Relaxed structures: P-3m1 ZrTe2(0001) on I4/mmm MoSi2(110)

4 cells of ZrTe2(0001) on 3 of MoSi2(110), with [2-1-10] along [001]; the film is strained by −1.8% and −2.0% in the plane and +1.6% along its normal. The learned potential PET-MAD placed the film on the substrate, for up to three pairs of terminations. DFT then relaxed up to 6 Å on each side of the interface, with the rest of the substrate held and the rest of the film rigid, and the same atoms of each slab alone.

The interface (18 Mo, 36 Si, 16 Te and 8 Zr atoms), relaxed in r2SCAN+rVV10:
78
Lattice="-6.7666 3.9146 0 -0.0137 -7.8293 0 0 0 38.4" pbc="T T F"
Si -1.121 -7.18 6.981
Si -5.668 -4.551 6.984
Si -1.153 -4.551 6.984
Si -3.371 -3.265 6.981
Si -3.404 -0.636 6.984
Si -5.622 0.65 6.981
Mo -3.393 -5.867 7.066
Mo -5.644 -1.953 7.066
Mo -1.128 -1.953 7.066
Si -2.278 -6.518 9.21
Si -4.514 -5.224 9.21
Si -4.529 -2.603 9.21
Si -0.014 -2.603 9.21
Si -6.765 -1.309 9.21
Si -2.249 -1.309 9.21
Mo -6.779 -3.914 9.251
Mo -2.263 -3.914 9.251
Mo -4.514 0.001 9.251
Si -1.147 -4.561 11.476
Si -3.382 -3.268 11.476
Mo -5.648 -1.957 11.476
Mo -1.132 -1.957 11.476
Si -3.398 -0.646 11.476
Si -5.633 0.646 11.476
Si -1.117 0.646 11.476
Mo -3.383 1.957 11.476
Si -5.649 3.268 11.476
Mo -2.266 -3.915 13.727
Si -4.529 -2.601 13.733
Si -0.012 -2.605 13.737
Si -6.767 -1.308 13.73
Si -2.248 -1.312 13.747
Mo -4.515 -0.001 13.729
Mo -0.001 0 13.727
Si -2.268 1.308 13.731
Si -4.505 2.603 13.73
Si -1.12 -7.184 16
Si -1.157 -4.559 16.006
Si -3.376 -3.277 16.005
Mo -1.126 -1.963 15.983
Mo -5.649 -1.946 15.964
Si -3.393 -0.65 16.022
Si -5.64 0.649 16.025
Mo -3.396 1.953 15.962
Si -5.659 3.274 16.009
Mo -0.017 -7.761 18.198
Mo -2.32 -3.958 18.198
Si -4.532 -2.606 18.174
Si -6.742 -1.238 18.21
Mo -4.455 -0.032 18.203
Si -2.267 1.304 18.161
Si -4.549 2.552 18.21
Si -2.196 -1.342 18.265
Si -0.054 -2.585 18.423
Te -3.2 -4.508 20.967
Te -6.758 -2.789 20.963
Te -3.461 -0.576 20.969
Te -6.713 1.276 21.162
Zr -2.219 -6.54 22.841
Zr -5.516 -4.601 22.852
Zr -2.229 -2.547 22.875
Zr -5.634 -0.743 22.869
Te -1.119 -4.577 24.621
Te -1.042 -0.645 24.623
Te -4.461 1.244 24.619
Te -4.467 -2.639 24.659
Te -3.345 -4.589 27.798
Te -6.728 -2.631 27.798
Te -3.338 -0.674 27.798
Te -6.722 1.283 27.798
Zr -2.213 -2.64 29.598
Zr -5.596 -0.683 29.598
Zr -2.206 1.275 29.598
Zr -5.59 3.232 29.598
Te -1.086 -4.59 31.403
Te -4.469 -2.633 31.403
Te -1.079 -0.675 31.403
Te -4.463 1.282 31.403

The strained slab of P-3m1 ZrTe2(0001) alone (16 Te and 8 Zr atoms), relaxed in r2SCAN+rVV10:
24
Lattice="-6.7666 3.9146 0 -0.0137 -7.8293 0 0 0 24" pbc="T T F"
Te -3.354 -4.588 6.76
Te -6.737 -2.632 6.76
Te -3.347 -0.674 6.76
Te -6.73 1.283 6.76
Zr -2.223 -2.641 8.567
Zr -5.606 -0.683 8.567
Zr -2.213 1.272 8.567
Zr -5.596 3.231 8.567
Te -1.094 -4.586 10.368
Te -4.478 -2.629 10.368
Te -1.087 -0.671 10.368
Te -4.471 1.285 10.368
Te -3.351 -4.594 13.635
Te -6.734 -2.637 13.635
Te -3.344 -0.679 13.635
Te -6.727 1.278 13.635
Zr -2.219 -2.645 15.436
Zr -5.602 -0.688 15.436
Zr -2.212 1.269 15.436
Zr -5.595 3.227 15.436
Te -1.092 -4.595 17.24
Te -4.475 -2.638 17.24
Te -1.085 -0.681 17.24
Te -4.468 1.277 17.24
